Relaxed point defects in GeTi3O8 (Cmmm)

Each is one defect in a periodic cell, named by the atoms that it adds and removes. Nearby atoms may have rearranged, and its site needn't be the most stable one. Unless it was free, the lattice is the bulk crystal's, which may come from another functional.

One O vacancy (Ge8O63Ti24, net moment 0.9 μB), relaxed in r2SCAN:
95
Lattice="6.4278 -6.4402 -5.8783 0 12.8803 0 12.8557 0 0" pbc="T T T"
O 8.292 -6.394 -5.87
O 17.419 -6.394 -5.87
Ge 9.64 -3.215 -5.873
Ge 16.072 -3.215 -5.873
O 10.946 0.01 -5.871
O 14.765 0.01 -5.871
Ge 12.856 6.406 -5.86
O 7.7 -3.28 -5.822
O 18.011 -3.28 -5.822
Ge 12.856 0.024 -5.832
O 9.661 -4.456 -4.455
O 16.051 -4.456 -4.455
O 9.62 -1.963 -4.453
O 16.091 -1.963 -4.453
O 6.428 -1.155 -4.484
O 6.428 1.285 -4.476
O 12.856 1.266 -4.453
O 9.64 4.483 -4.456
O 16.071 4.483 -4.456
O 6.428 5.372 -4.465
Ti 12.856 -3.236 -4.432
Ti 6.428 -2.936 -4.413
O 12.856 -1.241 -4.444
Ti 9.647 0.053 -4.421
Ti 16.064 0.053 -4.421
O 9.631 1.999 -4.449
O 16.081 1.999 -4.449
Ti 6.428 3.158 -4.436
Ti 12.856 3.237 -4.425
O 12.856 5.177 -4.447
Ti 9.629 6.491 -4.426
Ti 16.083 6.491 -4.426
O 12.856 7.668 -4.446
O 11.594 -3.235 -2.953
O 14.117 -3.235 -2.953
Ti 12.856 0.035 -2.99
Ti 12.856 6.41 -2.956
O 4.526 6.506 -2.955
O 8.33 6.506 -2.955
O 5.187 9.594 -2.985
O 7.669 9.594 -2.985
Ti 9.646 -3.163 -2.942
Ti 16.066 -3.163 -2.942
O 4.48 0.023 -2.937
Ti 6.428 0.031 -2.881
O 8.376 0.023 -2.937
O 10.903 0.023 -2.947
O 14.809 0.023 -2.947
O 11.601 3.212 -2.924
O 14.11 3.212 -2.924
O 5.18 3.28 -2.939
O 7.676 3.28 -2.939
Ti 9.645 3.297 -2.939
Ti 16.066 3.297 -2.939
O 10.885 6.432 -2.939
O 14.827 6.432 -2.939
Ti 6.428 6.229 -2.763
O 12.856 -1.308 -1.538
Ti 3.224 0.053 -1.466
Ti 9.632 0.053 -1.466
Ti 6.428 3.126 -1.451
Ti 12.856 3.201 -1.456
Ti 3.206 6.494 -1.454
Ti 9.649 6.494 -1.454
O 12.856 7.69 -1.453
Ti 6.428 9.617 -1.461
Ti 12.856 9.611 -1.493
O 6.428 -1.259 -1.433
O 6.428 1.24 -1.387
O 12.856 1.214 -1.411
O 3.22 1.993 -1.427
O 9.635 1.993 -1.427
O 3.201 4.478 -1.411
O 9.655 4.478 -1.411
O 12.856 5.182 -1.407
O 6.428 7.651 -1.421
O 3.21 8.433 -1.423
O 9.646 8.433 -1.423
O 3.217 10.92 -1.434
O 9.639 10.92 -1.434
O 6.428 5.15 -1.345
Ge 12.856 -0.185 -0.168
O 4.495 0 0
O 8.36 0 0
O 5.135 3.219 -0.002
O 7.721 3.219 -0.002
O 1.919 6.473 -0.011
O 10.936 6.473 -0.011
Ge 12.856 6.497 -0.048
O 1.285 9.703 -0.002
Ge 3.21 9.679 -0.001
O 5.136 9.656 -0.007
O 7.72 9.656 -0.007
Ge 9.646 9.679 -0.001
O 11.571 9.703 -0.002
